Relaxed surfaces of ZrTiIr (Pnma)

Miller indices refer to the conventional cell with roughly a = 6.6 Å, b = 4.3 Å, c = 7.5 Å. A slab's termination, or an adsorbate's site, needn't be the most stable one. Unless it was free, the lattice is the bulk crystal's, which may come from another functional.

A (112) slab (16 Ir, 16 Ti and 16 Zr atoms), relaxed in r2SCAN:
48
Lattice="7.8337 0 0 -3.0746 10.6272 0 0 0 24.5852" pbc="T T F"
Ti -0.659 5.011 7.633
Ir 0.653 0.116 8.046
Zr 2.86 2.067 8.046
Ir 5.497 3.077 8.069
Zr 1.503 7.096 8.142
Ti 4.66 8.301 8.161
Zr 5.667 0.084 8.571
Ti -0.276 9.603 8.57
Zr 4.139 5.264 8.689
Ir 1.49 4.29 8.856
Ti -0.157 2.302 8.982
Ir -1.172 7.161 9.084
Ir 2.843 8.251 10.01
Ti 4.87 2.64 10.35
Ir 3.197 0.692 10.524
Zr -2.553 10.236 10.633
Zr -0.887 4.843 10.683
Ti 2.187 5.856 10.864
Ti 4.959 7.222 11.055
Zr 1.802 2.832 11.337
Zr 0.167 8.172 11.251
Ir 6.997 1.804 11.455
Ti 2.224 10.433 11.57
Ir 4.289 4.835 11.794
Ir 0.47 5.792 12.791
Ti 2.535 0.194 13.016
Ir -2.238 8.823 13.13
Zr 2.957 7.795 13.248
Zr 4.592 2.455 13.334
Ti -0.2 3.405 13.53
Ti 2.572 4.771 13.721
Zr 5.646 5.784 13.902
Zr 7.312 0.391 13.952
Ir 1.562 9.935 14.061
Ti -0.111 7.987 14.235
Ir 1.916 2.376 14.575
Ir 5.931 3.466 15.502
Ti 4.916 8.325 15.603
Ir 3.269 6.337 15.729
Zr 0.62 5.364 15.896
Ti 5.035 1.024 16.015
Zr -0.908 10.543 16.014
Ti 0.099 2.326 16.424
Zr 3.256 3.531 16.443
Ir -0.738 7.551 16.517
Zr 1.899 8.56 16.539
Ir 4.106 10.511 16.54
Ti 5.418 5.616 16.952

A (101) slab (12 Ir, 12 Ti and 12 Zr atoms), relaxed in r2SCAN:
36
Lattice="4.3175 0 0 0 10.1857 0 0 0 28.3319" pbc="T T F"
Zr 3.238 9.771 7.599
Ir 1.079 7.653 7.733
Zr 1.079 4.974 7.796
Ti 3.238 2.578 7.958
Ir 1.079 1.238 8.357
Ti 3.238 7.015 8.852
Ti 1.079 9.138 9.636
Ir 3.238 4.463 9.659
Ti 1.079 3.061 10.133
Zr 3.238 1.02 10.686
Zr 1.079 6.19 10.817
Ir 3.238 8.53 10.909
Zr 3.238 3.943 12.422
Ir 1.079 1.651 12.49
Zr 1.079 9.171 12.689
Ti 3.238 7.017 13.067
Ir 1.079 5.604 13.387
Ti 3.238 1.033 13.832
Ti 1.079 3.162 14.5
Ir 3.238 8.777 14.945
Ti 1.079 7.363 15.265
Zr 3.238 5.209 15.643
Ir 3.238 2.544 15.842
Zr 1.079 0.251 15.909
Ir 1.079 5.851 17.423
Zr 3.238 8.191 17.515
Zr 1.079 3.174 17.646
Ti 3.238 1.134 18.199
Ti 3.238 5.242 18.696
Ir 1.079 9.917 18.673
Ti 1.079 7.365 19.48
Ir 3.238 2.957 19.975
Ti 1.079 1.617 20.374
Zr 3.238 9.406 20.536
Ir 3.238 6.728 20.599
Zr 1.079 4.61 20.733

A (211) slab (20 Ir, 20 Ti and 20 Zr atoms), relaxed in r2SCAN:
60
Lattice="8.9255 0 0 -4.1769 9.992 0 0 0 26.7566" pbc="T T F"
Ti 7.672 0.379 7.706
Ti -1.001 6.515 8.209
Ir 1.172 5.106 8.275
Zr 5.134 7.814 8.336
Zr 2.762 2.646 8.378
Ir 5.771 5.127 8.356
Ti -1.144 9.427 8.432
Zr -0.721 3.272 8.71
Zr 1.663 8.049 8.701
Ir 5.38 0.795 8.867
Ir 0.914 0.876 8.909
Ti 3.451 5.391 9.382
Ti 5.471 3.122 9.895
Ir -0.963 7.857 10.391
Ir 3.511 7.702 10.542
Zr 7.237 0.606 10.731
Zr 0.703 5.497 10.779
Zr 6.166 5.939 10.865
Ti -3.137 9.171 10.853
Ti 1.066 2.274 11.05
Zr 3.763 0.831 11.052
Ir 3.336 3.694 11.224
Ir -1.152 3.565 11.375
Ti 1.325 8.253 11.847
Ti 3.437 5.998 12.444
Ir 1.159 0.646 12.954
Ir 5.592 0.555 13.046
Zr 5.206 3.383 13.107
Zr -1.364 8.332 13.239
Ti 7.901 1.976 13.365
Ti -1.064 5.158 13.392
Zr 4.024 8.794 13.517
Zr 1.631 3.751 13.65
Ir 1.245 6.579 13.71
Ir 5.678 6.488 13.803
Ti 3.4 1.136 14.313
Ti 1.335 8.873 14.909
Ir -0.937 3.569 15.382
Ir 3.501 3.44 15.532
Ti 5.771 4.86 15.707
Zr 3.074 6.303 15.704
Zr 0.672 1.195 15.892
Ti -3.129 7.955 15.904
Zr 6.134 1.637 15.977
Zr -0.4 6.528 16.026
Ir -0.851 9.424 16.215
Ir 3.623 9.269 16.365
Ti 1.366 4.012 16.862
Ti 3.386 1.743 17.375
Ir 5.923 6.258 17.847
Ir 1.457 6.339 17.889
Zr -1.368 3.862 18.047
Zr 0.997 9.077 18.055
Ti 3.805 7.699 18.324
Ir 1.066 2.007 18.4
Zr 4.075 4.488 18.379
Zr -2.474 9.312 18.421
Ti 7.838 0.619 18.548
Ir 5.665 2.028 18.482
Ti -0.835 6.755 19.051

A (111) slab (16 Ir, 16 Ti and 16 Zr atoms), relaxed in r2SCAN with the first 18 atoms held:
48
Lattice="7.8337 0 0 2.3795 8.6024 0 0 0 27.9117" pbc="T T F"
Ir 3.204 0.101 12.229
Ir 4.282 4.433 12.162
Zr 1.839 2.404 12.298
Zr 2.92 7.707 12.682
Ir 7.009 1.408 12.751
Ir 8.311 5.678 12.818
Ti 7.694 8.208 13.536
Zr 5.647 5.98 13.869
Ti 2.588 5.006 14.043
Ti 7.625 3.597 14.208
Zr 4.566 2.622 14.382
Ti 2.519 0.394 14.715
Ir 1.903 2.924 15.433
Ir 3.204 7.194 15.5
Zr 7.293 0.895 15.569
Zr 8.374 6.199 15.953
Ir 7.009 8.502 16.022
Ir 5.931 4.17 16.089
Ti 4.515 6.671 7.797
Ti 8.177 8.023 8.02
Ti 7.069 3.4 8.148
Zr 9.215 5.353 8.074
Ir 6.587 5.977 8.865
Ir 5.483 1.649 9.038
Zr 4.156 3.956 9.07
Zr 2.911 0.649 9.382
Ir 2.698 7.12 9.466
Ir 1.453 3.062 9.55
Ti 7.68 1.058 10.145
Ti 4.93 6.533 10.732
Zr 7.934 7.475 10.767
Ti 2.194 5.127 10.999
Zr 6.961 4.109 11.066
Ti 4.904 1.923 11.471
Ti 5.307 6.684 16.774
Ti 8.007 3.463 17.231
Zr 3.216 4.452 17.212
Ti 5.278 2.083 17.532
Zr 2.273 1.084 17.687
Ti 2.489 7.508 18.039
Ir 7.499 1.444 18.554
Ir 8.677 5.59 18.72
Zr 7.328 8.001 18.824
Zr 6.05 4.674 19.132
Ir 4.698 6.932 19.088
Ir 3.641 2.835 19.264
Zr 1.169 3.022 20.049
Ti 2.946 5.376 20.08

A (201) slab (16 Ir, 16 Ti and 16 Zr atoms), relaxed in r2SCAN:
48
Lattice="4.3175 0 0 0 16.9357 0 0 0 26.3939" pbc="T T F"
Ti 3.238 3.295 7.573
Ti 1.079 16.549 7.731
Zr 1.079 5.885 8.059
Ir 1.079 2.005 8.154
Zr 1.079 13.626 8.216
Ir 1.079 8.559 8.673
Ir 3.238 15.379 8.784
Zr 3.238 10.615 9.183
Ir 3.238 4.973 9.439
Ti 3.238 7.603 9.547
Zr 3.238 1.13 9.598
Ti 1.079 3.553 10.023
Ir 1.079 12.054 10.309
Ti 3.238 13.469 10.494
Zr 1.079 15.63 10.77
Ti 1.079 9.39 10.928
Zr 1.079 6.291 11.283
Ir 1.079 1.265 11.519
Ir 3.238 8.352 12.001
Zr 3.238 3.594 12.205
Zr 3.238 10.976 12.522
Ti 3.238 0.327 12.592
Ti 1.079 13.11 12.684
Ir 3.238 14.554 12.868
Ir 1.079 4.904 13.526
Ti 3.238 6.349 13.71
Ti 1.079 2.196 13.802
Zr 1.079 8.482 13.872
Zr 1.079 15.865 14.189
Ir 1.079 11.106 14.393
Ir 3.238 1.258 14.875
Zr 3.238 13.168 15.111
Ti 3.238 10.069 15.466
Zr 3.238 3.828 15.624
Ti 1.079 5.99 15.9
Ir 3.238 7.405 16.085
Ti 3.238 15.905 16.371
Zr 1.079 1.392 16.796
Ti 1.079 11.855 16.847
Ir 1.079 14.486 16.955
Zr 1.079 8.844 17.211
Ir 1.079 4.079 17.609
Ir 3.238 10.9 17.72
Ir 3.238 0.518 18.24
Zr 3.238 5.833 18.178
Zr 3.238 13.574 18.335
Ti 3.238 2.91 18.663
Ti 1.079 16.164 18.821

A (001) slab (8 Ir, 8 Ti and 8 Zr atoms), relaxed in r2SCAN:
24
Lattice="4.3175 0 0 0 6.5365 0 0 0 29.5524" pbc="T T F"
Zr 3.238 0.12 7.587
Ir 1.079 1.625 8.348
Ti 1.079 4.159 8.36
Ti 3.238 2.33 9.519
Ir 3.238 4.883 9.549
Zr 1.079 0.033 10.347
Zr 1.079 3.308 11.412
Ir 3.238 1.56 12.134
Ti 3.238 5.555 12.232
Ti 1.079 0.954 13.432
Ir 1.079 4.962 13.513
Zr 3.238 3.192 14.242
Zr 3.238 6.461 15.31
Ir 1.079 1.694 16.039
Ti 1.079 4.223 16.121
Ti 3.238 2.287 17.32
Ir 3.238 4.828 17.418
Zr 1.079 0.04 18.14
Zr 1.079 3.301 19.205
Ir 3.238 1.615 20.004
Ti 3.238 5.598 20.034
Ti 1.079 0.891 21.193
Ir 1.079 4.893 21.205
Zr 3.238 3.388 21.965

A (102) slab (32 Ir, 32 Ti and 32 Zr atoms), relaxed in r2SCAN:
96
Lattice="4.3175 0 0 0 30.4582 0 0 0 28.4629" pbc="T T F"
Ti 1.079 28.542 7.643
Ti 3.238 26.314 7.7
Zr 3.238 0.654 8.132
Zr 3.238 15.656 8.212
Ti 3.238 22.184 8.234
Ti 3.238 7.096 8.312
Zr 3.238 19.114 8.737
Zr 3.238 4.051 8.766
Ir 3.238 28.535 8.919
Ir 1.079 20.972 9.03
Ir 1.079 5.902 9.127
Ir 3.238 13.125 9.277
Ir 1.079 1.791 9.432
Ir 1.079 16.845 9.434
Ir 3.238 24.447 9.439
Ir 3.238 9.317 9.536
Zr 1.079 11.249 9.707
Zr 1.079 26.353 9.708
Ti 1.079 23.227 10.134
Ti 1.079 8.163 10.221
Zr 1.079 14.409 10.424
Zr 1.079 29.762 10.433
Ti 1.079 3.909 10.832
Ti 1.079 19.073 10.8
Ti 3.238 1.664 10.894
Ti 3.238 16.841 10.882
Zr 3.238 21.424 11.221
Zr 3.238 6.262 11.286
Ti 3.238 12.663 11.648
Ti 3.238 27.913 11.587
Zr 3.238 24.797 12.04
Zr 3.238 9.605 12.085
Ir 3.238 18.973 12.222
Ir 3.238 3.784 12.262
Ir 1.079 11.463 12.418
Ir 1.079 26.744 12.364
Ir 1.079 7.449 12.848
Ir 3.238 14.916 12.805
Ir 1.079 22.659 12.762
Ir 3.238 30.165 12.755
Zr 1.079 16.769 13.027
Zr 1.079 1.58 13.057
Ti 1.079 13.726 13.617
Ti 1.079 28.974 13.585
Zr 1.079 20.183 13.748
Zr 1.079 4.956 13.808
Ti 3.238 22.517 14.199
Ti 1.079 24.772 14.198
Ti 3.238 7.29 14.264
Ti 1.079 9.546 14.264
Zr 3.238 11.88 14.715
Zr 3.238 27.106 14.655
Ti 3.238 18.336 14.846
Ti 3.238 3.088 14.878
Zr 3.238 0.024 15.406
Zr 3.238 15.293 15.436
Ir 3.238 24.613 15.615
Ir 1.079 1.897 15.708
Ir 3.238 9.404 15.701
Ir 1.079 17.146 15.658
Ir 3.238 20.599 16.045
Ir 3.238 5.318 16.099
Ir 1.079 13.09 16.241
Ir 1.079 28.278 16.201
Zr 1.079 7.265 16.423
Zr 1.079 22.457 16.378
Ti 1.079 19.399 16.815
Ti 1.079 4.15 16.876
Zr 1.079 10.638 17.242
Zr 1.079 25.8 17.177
Ti 1.079 15.222 17.581
Ti 3.238 28.153 17.631
Ti 1.079 30.398 17.569
Ti 3.238 12.989 17.663
Zr 3.238 2.301 18.03
Zr 3.238 17.653 18.039
Ti 3.238 23.899 18.242
Ti 3.238 8.836 18.329
Zr 3.238 5.709 18.755
Zr 3.238 20.813 18.756
Ir 1.079 22.746 18.927
Ir 1.079 7.615 19.024
Ir 3.238 15.218 19.029
Ir 3.238 30.271 19.031
Ir 1.079 18.937 19.186
Ir 3.238 26.16 19.336
Ir 3.238 11.09 19.433
Ir 1.079 3.528 19.544
Zr 1.079 12.948 19.726
Zr 1.079 28.011 19.697
Ti 1.079 9.878 20.229
Ti 1.079 24.966 20.151
Zr 1.079 0.95 20.331
Zr 1.079 16.407 20.251
Ti 3.238 3.52 20.82
Ti 1.079 5.748 20.763

A (212) slab (20 Ir, 20 Ti and 20 Zr atoms), relaxed in r2SCAN:
60
Lattice="10.1857 0 0 4.1947 9.9846 0 0 0 26.0533" pbc="T T F"
Zr 10.528 1.288 8.082
Ir 13.14 8.781 8.072
Ti 7.38 0.74 8.304
Ti 5.366 8.388 8.422
Zr 3.194 5.868 8.535
Ir 5.809 5.857 8.81
Ti 3.163 0.526 8.862
Ir 2.559 3.069 9.055
Zr 5.194 3.052 9.095
Ti 11.153 7.758 9.274
Ir 8.736 2.477 9.635
Zr 8.107 7.659 9.597
Zr 10.492 4.762 9.82
Ir 9.82 9.943 9.847
Ti 7.399 4.592 10.365
Zr 13.379 9.535 10.575
Ti 1.023 1.996 10.742
Ir 5.9 9.51 10.67
Ir 12.729 6.749 11.102
Ti 7.031 1.633 11.245
Ti 3.174 4.231 11.161
Zr 5.242 6.732 11.167
Zr 3.961 1.34 11.732
Ir 8.757 6.309 11.726
Ir 5.661 3.688 12.035
Zr 10.392 8.634 12.142
Ti 7.331 8.335 12.638
Zr 9.134 3.301 12.672
Ti 11.171 5.746 12.736
Ir 1.651 3.224 12.879
Ir 8.535 0.509 13.174
Ti 13.395 7.972 13.317
Zr 1.052 0.433 13.382
Ti 7.049 5.383 13.416
Zr 3.988 5.084 13.911
Ir 4.525 0.046 14.018
Zr 6.224 2.394 14.321
Ir 5.623 7.41 14.328
Ti 3.155 2.101 14.808
Zr 9.138 6.987 14.886
Ti 11.206 9.488 14.892
Ir 11.837 6.97 14.951
Ti 9.163 1.738 15.312
Ir 8.48 4.209 15.384
Zr 11.187 4.184 15.478
Ti 6.982 9.126 15.689
Ir 4.56 3.776 16.207
Zr 3.889 8.956 16.233
Ir 1.449 1.257 16.418
Zr 6.273 6.059 16.456
Ti 3.228 5.961 16.78
Zr 4.992 0.682 16.959
Ir 7.627 0.665 16.999
Ti 7.022 3.208 17.191
Ir 8.571 7.862 17.243
Zr 11.187 7.85 17.518
Ti 9.014 5.331 17.632
Ti 2.805 2.993 17.749
Zr 9.843 2.446 17.971
Ir 11.426 4.938 17.982

A (103) slab (20 Ir, 20 Ti and 20 Zr atoms), relaxed in r2SCAN:
60
Lattice="4.3175 0 0 0 21.1082 0 0 0 27.1419" pbc="T T F"
Ir 1.079 16.816 7.693
Ti 3.238 6.791 7.925
Ti 1.079 19.094 8.638
Zr 1.079 10.957 8.68
Zr 3.238 0.562 8.765
Ir 3.238 9.155 8.834
Zr 3.238 3.9 8.905
Ir 1.079 5.736 8.919
Ti 3.238 16.921 8.877
Zr 1.079 14.569 9.02
Ti 1.079 8.095 9.656
Ir 1.079 1.869 9.889
Ir 3.238 19.302 9.978
Ti 3.238 12.731 10.218
Ir 3.238 15.205 10.869
Ti 1.079 4.135 11.012
Zr 1.079 17.224 11.023
Zr 3.238 6.469 11.053
Ir 1.079 11.798 11.188
Zr 3.238 9.874 11.274
Zr 1.079 20.681 11.258
Ti 3.238 1.921 11.405
Ti 1.079 14.237 11.993
Ir 3.238 4.203 12.444
Ir 1.079 7.891 12.361
Ti 3.238 19.006 12.672
Ti 1.079 10.234 13.369
Zr 3.238 12.609 13.387
Zr 3.238 16.035 13.534
Ir 3.238 0.295 13.556
Zr 1.079 2.182 13.608
Ir 1.079 17.922 13.586
Zr 1.079 5.608 13.755
Ti 3.238 7.984 13.773
Ti 1.079 20.319 14.47
Ir 1.079 14.014 14.698
Ir 3.238 10.326 14.781
Ti 3.238 3.98 15.149
Ti 1.079 16.296 15.737
Zr 1.079 8.343 15.868
Zr 3.238 18.645 15.883
Ir 3.238 6.419 15.954
Zr 3.238 0.993 16.119
Zr 1.079 11.748 16.089
Ti 3.238 14.082 16.13
Ir 1.079 3.012 16.273
Ti 1.079 5.486 16.924
Ir 1.079 20.023 17.164
Ir 3.238 16.349 17.253
Ti 3.238 10.123 17.486
Zr 3.238 3.648 18.122
Ir 3.238 12.481 18.223
Zr 1.079 14.317 18.237
Ti 1.079 1.296 18.265
Ir 1.079 9.062 18.308
Zr 1.079 17.655 18.377
Zr 3.238 7.261 18.462
Ti 3.238 20.232 18.504
Ti 1.079 11.426 19.217
Ir 3.238 1.401 19.449

A (111) slab (16 Ir, 16 Ti and 16 Zr atoms), relaxed in r2SCAN:
48
Lattice="7.8337 0 0 2.3795 8.6024 0 0 0 27.9202" pbc="T T F"
Ti 2.18 5.123 7.68
Zr 6.838 4.024 7.948
Ti 4.836 1.807 7.993
Ir 4.199 4.232 8.786
Zr 1.769 2.429 8.935
Ir 3.126 0.149 8.975
Zr 2.872 7.742 9.264
Ir 6.94 1.555 9.358
Ir 8.27 5.6 9.423
Ti 7.701 8.166 9.99
Zr 5.581 6.019 10.32
Ti 2.583 4.998 10.61
Zr 4.612 2.605 10.915
Ti 7.637 3.623 10.872
Ti 2.525 0.412 11.296
Ir 1.922 2.913 12.021
Ir 3.183 7.197 12.047
Zr 7.267 0.862 12.126
Zr 8.357 6.215 12.513
Ir 7.026 8.503 12.56
Ir 5.913 4.196 12.679
Ti 5.306 6.714 13.344
Zr 3.272 4.478 13.694
Ti 8.04 3.489 13.897
Ti 5.247 2.096 14.023
Zr 2.182 1.107 14.226
Ti 2.527 7.473 14.576
Ir 7.375 1.389 15.241
Ir 8.642 5.684 15.36
Zr 7.31 7.973 15.407
Zr 6.02 4.723 15.794
Ir 3.532 2.672 15.9
Ir 4.651 6.991 15.873
Ti 2.929 5.173 16.624
Ti 5.651 1.962 17.048
Zr 0.842 2.98 17.005
Ti 2.871 0.587 17.31
Zr 10.086 8.168 17.601
Ti 7.966 6.022 17.93
Ir 7.397 8.588 18.497
Ir 6.348 4.03 18.563
Zr 4.962 6.445 18.656
Ir 2.328 5.436 18.945
Zr 3.685 3.156 18.985
Ir 1.255 1.353 19.134
Ti 8.452 3.778 19.927
Zr 6.449 1.561 19.972
Ti 3.274 0.462 20.24
